Relaxed structures from a DFT study of gaseous AlH(NiPr2); name: (diisopropylamido)hydridoaluminium

They can include metastable forms and fragments. An ion may have rearranged or come apart. Learned potentials proposed many of the starting structures.

The neutral form of AlH(NiPr2) (1 Al, 6 C, 15 H and 1 N atoms, doublet), relaxed in ωB97X-D3(BJ):
23
pbc="F F F"
Al 1.18 0.16 -2.244
H 2.47 -0.776 -2.47
C -0.512 2.238 -0.169
C -0.785 0.732 -0.217
C -1.988 0.415 -1.111
N 0.408 -0.014 -0.642
C 0.974 -0.951 0.341
C 1.482 -0.241 1.601
C 0.01 -2.093 0.684
H -1.391 2.799 0.188
H 0.338 2.457 0.496
H -0.259 2.613 -1.176
H -1.045 0.413 0.806
H -1.784 0.725 -2.151
H -2.894 0.944 -0.773
H -2.193 -0.666 -1.114
H 1.853 -1.409 -0.146
H 2.214 0.538 1.336
H 0.66 0.237 2.158
H 1.969 -0.957 2.283
H -0.299 -2.624 -0.229
H 0.489 -2.818 1.362
H -0.898 -1.721 1.186

The cation of AlH(NiPr2) (1 Al, 6 C, 15 H and 1 N atoms, charge +1, singlet), relaxed in ωB97X-D3(BJ):
23
pbc="F F F"
Al -1.292 1.151 -1.122
H -2.388 1.958 -1.857
C 1.02 1.281 -1.787
C 1.12 0.288 -0.624
C 1.721 -1.046 -1.051
N -0.264 0.171 -0.15
C -0.677 -0.663 0.978
C -2.187 -0.472 1.096
C 0.061 -0.297 2.262
H 0.387 0.866 -2.612
H 1.972 1.518 -2.281
H 0.638 2.276 -1.449
H 1.748 0.743 0.162
H 1.117 -1.513 -1.846
H 1.767 -1.743 -0.202
H 2.747 -0.909 -1.423
H -0.474 -1.72 0.732
H -2.699 -0.763 0.156
H -2.425 0.583 1.34
H -2.633 -1.085 1.891
H 1.146 -0.451 2.163
H -0.118 0.757 2.53
H -0.284 -0.929 3.094

The anion of AlH(NiPr2) (1 Al, 6 C, 15 H and 1 N atoms, charge -1, singlet), relaxed in ωB97X-D3(BJ):
23
pbc="F F F"
Al 1.666 -1.006 -1.832
H 1.069 -0.013 -3.079
C 0.1 2.009 -0.893
C -0.477 0.637 -0.517
C -1.611 0.245 -1.477
N 0.559 -0.391 -0.451
C 0.732 -0.997 0.863
C 1.213 -0.006 1.936
C -0.504 -1.775 1.345
H -0.684 2.789 -0.922
H 0.868 2.312 -0.163
H 0.574 1.945 -1.885
H -0.939 0.753 0.483
H -1.201 0.116 -2.491
H -2.404 1.016 -1.507
H -2.062 -0.71 -1.163
H 1.541 -1.741 0.735
H 2.147 0.475 1.603
H 0.469 0.788 2.124
H 1.405 -0.516 2.897
H -0.778 -2.536 0.597
H -0.309 -2.283 2.307
H -1.375 -1.112 1.49
